Relaxed surfaces of MnCu3Ta2Rb6S8Se4 (Fddd)

Miller indices refer to the conventional cell with roughly a = 16.9 Å, b = 13.7 Å, c = 24.0 Å. A slab's termination, or an adsorbate's site, needn't be the most stable one. Unless it was free, the lattice is the bulk crystal's, which may come from another functional.

A (001) slab (6 Cu, 2 Mn, 12 Rb, 16 S, 8 Se and 4 Ta atoms, net moment 4 μB), relaxed in r2SCAN:
48
Lattice="10.8606 0 0 -2.2714 10.6204 0 0 0 25.6057" pbc="T T F"
Rb 4.862 2.655 8.23
Rb 0.385 6.074 8.247
Rb 7.069 9.857 8.247
Se 4.024 5.995 8.283
Se 3.43 9.935 8.283
S 7.891 6.34 8.533
S -0.437 9.59 8.533
S 8.53 2.495 8.67
S 1.194 2.815 8.67
Ta 5.96 6.183 9.717
Cu 3.727 7.965 9.685
Ta 1.494 9.748 9.717
Cu 1.575 0.907 9.853
Mn -0.568 2.655 9.862
Cu 8.15 4.403 9.853
S 3.595 0.978 11.04
S 6.13 4.333 11.04
S 10.52 0.906 11.085
S -0.795 4.404 11.085
Se 1.744 7.778 11.1
Se 5.709 8.152 11.1
Rb 7.085 0.955 11.513
Rb 2.64 4.355 11.513
Rb -1.704 7.965 11.573
Rb -0.568 2.655 14.033
Rb 5.95 6.265 14.093
Rb 1.504 9.665 14.093
Se 2.88 2.468 14.506
Se 6.845 2.842 14.506
S 9.385 6.216 14.521
S -1.931 9.714 14.521
S 2.459 6.288 14.565
S 4.994 9.643 14.565
Mn -1.704 7.965 15.743
Cu 0.439 6.217 15.752
Cu 7.015 9.714 15.752
Ta 7.096 0.873 15.888
Cu 4.862 2.655 15.921
Ta 2.629 4.437 15.888
S 7.395 7.805 16.935
S 0.059 8.125 16.935
S 9.026 1.03 17.073
S 0.699 4.28 17.073
Se 5.159 0.685 17.323
Se 4.565 4.625 17.323
Rb 1.521 0.764 17.358
Rb 8.204 4.547 17.358
Rb 3.727 7.965 17.375

A (011) slab (12 Cu, 4 Mn, 24 Rb, 32 S, 16 Se and 8 Ta atoms, net moment 8 μB), relaxed in r2SCAN with the first 32 atoms held:
96
Lattice="13.8867 0 0 0 16.8891 0 0 0 26.2773" pbc="T T F"
S 12.017 2.101 10.676
Se 4.944 3.561 10.695
Se 11.887 13.328 10.695
S 5.074 14.788 10.676
S 0.343 5.066 11.828
S 7.287 11.823 11.828
S 7.3 6.324 11.933
S 0.356 10.565 11.933
Se 7.351 0.661 12.054
Se 0.408 16.228 12.054
Rb 3.558 6.333 12.239
Rb 10.501 10.556 12.239
Rb 10.678 4.907 12.258
Rb 3.735 11.983 12.258
Rb 3.666 0.684 12.381
Rb 10.609 16.205 12.381
Rb 13.58 7.76 13.897
Rb 6.637 9.129 13.897
Rb 13.688 2.111 14.039
Rb 6.567 3.538 14.02
Rb 13.51 13.351 14.02
Rb 6.744 14.778 14.039
Se 9.894 7.784 14.223
Se 2.951 9.106 14.223
S 9.946 2.121 14.344
S 3.002 14.768 14.344
S 3.016 3.378 14.449
S 9.959 13.511 14.449
Se 12.301 4.883 15.583
S 5.228 6.343 15.601
S 12.171 10.546 15.601
Se 5.358 12.006 15.583
Se 6.31 0.663 8.253
Rb 9.99 0.766 8.307
Rb 2.862 4.879 8.305
Rb 9.805 12.01 8.305
Rb 3.046 16.124 8.307
Se 13.253 16.227 8.253
S 6.211 6.404 8.425
Rb 10.055 6.665 8.374
Rb 3.112 10.224 8.374
S 13.154 10.485 8.425
S 13.244 5.089 8.54
S 6.3 11.8 8.54
Se 8.697 3.652 9.556
Se 1.754 13.237 9.556
S 1.654 2.091 9.688
S 1.531 7.594 9.738
S 8.474 9.295 9.738
S 8.597 14.798 9.688
Ta 13.766 0.744 10.146
Cu 6.847 2.124 10.135
Ta 6.787 5.018 10.129
Ta 13.731 11.871 10.129
Cu 13.791 14.765 10.135
Ta 6.823 16.145 10.146
Cu 13.76 3.58 10.162
Mn 13.745 6.336 10.187
Cu 6.792 7.812 10.191
Cu 13.736 9.078 10.191
Mn 6.801 10.553 10.187
Cu 6.817 13.309 10.162
S 12.11 7.599 10.756
S 5.167 9.29 10.756
S 5.135 0.846 15.521
S 12.079 16.043 15.521
Cu 10.453 0.633 16.086
Mn 3.501 2.109 16.09
Ta 10.458 3.426 16.148
Cu 3.486 4.865 16.116
Cu 10.398 6.32 16.142
Ta 3.479 7.701 16.131
Ta 10.423 9.189 16.131
Cu 3.455 10.569 16.142
Cu 10.429 12.024 16.116
Ta 3.515 13.463 16.148
Mn 10.444 14.78 16.09
Cu 3.51 16.256 16.086
S 1.828 0.85 16.539
S 8.771 16.039 16.539
S 1.705 6.353 16.589
S 8.648 10.536 16.589
Se 8.548 4.792 16.722
Se 1.605 12.097 16.722
S 4.002 3.356 17.737
S 10.945 13.533 17.737
Rb 7.19 1.78 17.903
S 11.035 2.04 17.853
S 4.091 14.849 17.853
Rb 0.247 15.109 17.903
Rb 0.497 3.565 17.972
Rb 7.256 7.679 17.971
Se 10.935 7.782 18.025
Se 3.992 9.107 18.025
Rb 0.312 9.21 17.971
Rb 7.44 13.324 17.972

A (012) slab (18 Cu, 6 Mn, 36 Rb, 48 S, 24 Se and 12 Ta atoms, net moment 12 μB), relaxed in r2SCAN with the first 66 atoms held:
144
Lattice="16.8891 0 0 8.4446 18.2419 0 0 0 31.1276" pbc="T T F"
S 16.045 5.003 12.268
S 10.546 5.109 12.258
Se 4.883 5.238 12.283
Se 9.106 9.97 12.477
S 14.768 9.979 12.608
S 20.267 9.957 12.712
Rb 10.556 17.754 13.062
Rb 21.796 17.916 13.138
Rb 16.205 17.81 13.231
Rb 9.129 13.56 13.369
Rb 20.427 13.454 13.463
Rb 14.778 13.616 13.539
S 13.511 3.171 13.889
S 2.121 3.149 13.993
Se 7.784 3.159 14.124
Se 12.006 7.89 14.318
S 6.343 8.019 14.343
S 17.733 8.125 14.333
Cu 4.866 9.846 14.432
Ta 7.689 9.846 14.432
Cu 10.556 9.846 14.432
Ta 13.422 9.846 14.432
Cu 16.245 9.846 14.432
Mn 19 9.846 14.432
S 17.733 11.567 14.531
S 6.343 11.673 14.522
Se 12.006 11.802 14.547
Se 7.784 16.534 14.74
S 19.01 16.543 14.871
S 13.511 16.521 14.975
Rb 14.778 6.076 15.325
Rb 3.538 6.238 15.401
Rb 9.129 6.132 15.495
Rb 16.205 1.882 15.633
Rb 4.907 1.777 15.727
Rb 10.556 1.938 15.802
S 20.267 9.735 16.152
S 14.768 9.713 16.256
Se 9.106 9.723 16.387
Se 21.772 14.454 16.581
S 10.546 14.583 16.606
S 16.045 14.689 16.597
Ta 9.2 16.41 16.696
Cu 12.023 16.41 16.696
Mn 14.778 16.41 16.696
Cu 17.533 16.41 16.696
Ta 20.356 16.41 16.696
Cu 23.223 16.41 16.696
Se 13.328 0.124 16.81
S 16.045 18.131 16.794
S 10.546 18.237 16.785
Se 17.55 4.856 17.004
S 6.324 4.865 17.135
S 11.823 4.843 17.239
Rb 19 12.64 17.589
Rb 13.351 12.802 17.664
Rb 7.76 12.696 17.758
Rb 17.573 8.447 17.896
Rb 11.983 8.341 17.99
Rb 6.333 8.502 18.066
S 13.511 16.299 18.416
S 19.01 16.277 18.52
Se 7.784 16.287 18.651
Se 3.561 2.776 18.844
S 14.788 2.905 18.869
S 9.288 3.011 18.86
Se 17.509 15.167 7.983
S 23.355 15.229 8.173
S 11.856 15.103 8.429
Rb 3.615 0.177 9.091
Rb 9.208 0.316 9.089
Rb 15.131 0.35 9.182
Se 20.472 13.085 9.706
Ta 16.157 15.021 9.947
Ta 21.892 15.047 9.874
Cu 19.021 15.057 9.868
S 14.794 13.189 9.978
S 9.284 13.335 10.014
Cu 7.819 15.083 10.04
Se 20.513 17.025 9.978
Mn 10.581 15.036 10.091
Cu 13.34 15.045 10.134
Se 7.793 3.382 10.194
S 9.336 16.784 10.19
S 14.83 16.865 10.154
S 2.101 3.337 10.338
S 13.534 3.3 10.464
Rb 6.453 11.657 10.922
Rb 12.016 11.696 10.909
Rb 17.617 11.542 11.075
Rb 13.328 6.616 11.367
Rb 7.733 6.792 11.448
Rb 18.76 6.767 11.492
S 11.844 14.925 11.848
S 23.135 14.908 11.801
Se 17.617 14.917 11.891
Se 4.891 1.328 12.105
S 10.542 1.444 12.122
S 16.063 1.543 12.164
Ta 3.465 3.272 12.153
Cu 6.347 3.275 12.151
Ta 9.198 3.272 12.153
Cu 12.027 3.251 12.162
Mn 14.79 3.258 12.176
Cu 17.54 3.265 12.163
Ta 4.98 4.742 18.974
Cu 7.794 4.749 18.965
Ta 16.136 4.742 18.975
Cu 18.986 4.739 18.977
Mn 10.544 4.757 18.951
Cu 13.306 4.764 18.965
S 9.27 6.471 18.964
S 14.792 6.57 19.005
Se 3.554 6.687 19.023
Se 16.161 11.34 19.237
S 10.643 11.348 19.327
S 21.934 11.331 19.279
Rb 6.574 1.247 19.635
Rb 0.712 1.223 19.68
Rb 12.006 1.398 19.761
Rb 16.161 14.714 20.052
Rb 10.436 14.599 20.205
Rb 21.763 14.56 20.219
S 11.8 4.714 20.663
S 6.344 4.678 20.79
Se 17.541 4.632 20.934
S 7.553 9.473 20.938
S 18.948 9.391 20.974
Mn 6.308 11.22 21.037
Cu 20.438 11.212 20.994
Se 13.265 9.232 21.149
Cu 9.07 11.173 21.088
S 7.605 12.921 21.113
S 18.984 13.067 21.149
Ta 17.622 11.235 21.18
Ta 11.886 11.209 21.253
Cu 14.757 11.199 21.259
Se 13.306 13.172 21.421
Rb 10.203 7.665 21.946
Rb 16.126 7.699 22.039
Rb 4.829 7.837 22.036
S 21.923 11.154 22.699
S 10.423 11.028 22.954
Se 16.269 11.089 23.144

A (013) slab (18 Cu, 6 Mn, 36 Rb, 48 S, 24 Se and 12 Ta atoms, net moment 12 μB), relaxed in r2SCAN:
144
Lattice="16.8891 0 0 0 23.7903 0 0 0 26.6343" pbc="T T F"
Se 16.245 9.417 7.898
Se 9.088 21.312 7.898
S 10.386 9.435 8.175
S 14.947 21.33 8.175
S 5.082 9.272 8.382
S 3.363 21.167 8.382
Se 13.275 7.036 9.235
Se 12.059 18.932 9.235
S 2.087 7.096 9.462
S 6.357 18.991 9.462
Rb 9.209 0.537 9.746
S 7.594 7.214 9.677
Cu 14.737 8.941 9.729
Rb 16.125 12.432 9.746
S 0.851 19.109 9.677
Cu 10.597 20.836 9.729
Rb 3.592 0.41 9.784
Ta 0.721 8.894 9.788
Ta 11.869 8.931 9.793
Rb 4.853 12.305 9.784
Ta 7.723 20.79 9.788
Ta 13.465 20.827 9.793
Rb 15.136 0.54 9.87
Rb 10.198 12.435 9.87
Cu 3.541 8.88 9.987
Mn 6.302 8.878 10.042
Cu 9.059 8.931 9.998
Mn 2.142 20.773 10.042
Cu 4.903 20.775 9.987
Cu 16.275 20.826 9.998
Rb 4.863 5.441 10.12
Rb 3.581 17.336 10.12
Rb 10.382 5.402 10.166
Rb 14.952 17.297 10.166
Rb 16.123 5.251 10.253
Se 13.258 10.851 10.275
Rb 9.211 17.147 10.253
Se 12.076 22.746 10.275
S 2.05 10.664 10.361
S 6.395 22.56 10.361
S 7.549 10.558 10.543
S 0.895 22.453 10.543
Se 7.742 3.334 11.367
Se 0.702 15.229 11.367
S 2.073 3.312 11.493
S 6.372 15.207 11.493
S 13.487 3.312 11.614
S 11.847 15.207 11.614
S 10.643 8.44 11.668
Se 16.151 8.427 11.673
S 4.992 8.46 11.7
Se 9.183 20.322 11.673
S 14.691 20.335 11.668
S 3.453 20.355 11.7
Se 4.836 1.086 12.987
S 10.501 1.207 13.021
S 16.016 1.305 13.031
Rb 13.321 6.829 13.047
Rb 2.114 6.975 13.008
Se 3.608 12.981 12.987
S 14.833 13.102 13.021
S 9.318 13.201 13.031
Rb 12.013 18.724 13.047
Rb 6.331 18.87 13.008
Rb 7.733 6.973 13.061
Rb 0.711 18.868 13.061
Cu 0.609 3.007 13.317
Ta 3.413 3.007 13.317
Cu 6.291 3.007 13.317
Ta 9.15 3.007 13.317
Cu 11.99 3.007 13.317
Mn 14.745 3.007 13.317
Cu 2.154 14.902 13.317
Ta 5.032 14.902 13.317
Cu 7.835 14.902 13.317
Mn 10.589 14.902 13.317
Cu 13.343 14.902 13.317
Ta 16.183 14.902 13.317
S 16.016 4.708 13.603
S 10.501 4.807 13.614
Se 4.836 4.927 13.648
Rb 0.711 10.935 13.573
Rb 6.331 10.934 13.626
Rb 12.013 11.08 13.587
S 9.318 16.603 13.603
S 14.833 16.702 13.614
Se 3.608 16.823 13.648
Rb 2.114 22.829 13.626
Rb 7.733 22.831 13.573
Rb 13.321 22.975 13.587
S 3.453 9.449 14.934
S 4.992 21.344 14.934
S 13.487 2.701 15.021
Se 9.183 9.482 14.962
S 14.691 9.469 14.966
S 11.847 14.596 15.021
S 10.643 21.364 14.966
Se 16.151 21.377 14.962
S 2.073 2.702 15.142
S 6.372 14.597 15.142
Se 7.742 2.679 15.268
Se 0.702 14.574 15.268
S 0.895 7.351 16.092
S 7.549 19.246 16.092
S 6.395 7.244 16.273
S 2.05 19.139 16.273
Rb 16.123 0.762 16.381
Se 12.076 7.057 16.359
Rb 9.211 12.657 16.381
Se 13.258 18.953 16.359
Rb 4.863 0.573 16.515
Rb 10.382 0.612 16.468
Rb 3.581 12.468 16.515
Rb 14.952 12.507 16.468
Mn 2.142 9.03 16.592
Cu 4.903 9.029 16.647
Cu 16.275 8.977 16.636
Cu 3.541 20.924 16.647
Mn 6.302 20.925 16.592
Cu 9.059 20.873 16.636
Rb 15.136 5.474 16.764
Rb 3.592 5.604 16.85
Ta 7.723 9.014 16.846
Ta 13.465 8.977 16.841
Rb 10.198 17.369 16.764
Rb 4.853 17.499 16.85
Ta 0.721 20.909 16.846
Ta 11.869 20.872 16.841
Rb 9.209 5.477 16.888
Cu 10.597 8.968 16.905
Rb 16.125 17.372 16.888
Cu 14.737 20.863 16.905
S 0.851 10.694 16.957
S 7.594 22.589 16.957
S 6.357 10.813 17.172
S 2.087 22.708 17.172
Se 12.059 10.872 17.4
Se 13.275 22.767 17.4
S 3.363 8.636 18.252
S 5.082 20.532 18.252
S 14.947 8.474 18.459
S 10.386 20.369 18.459
Se 9.088 8.491 18.737
Se 16.245 20.387 18.737
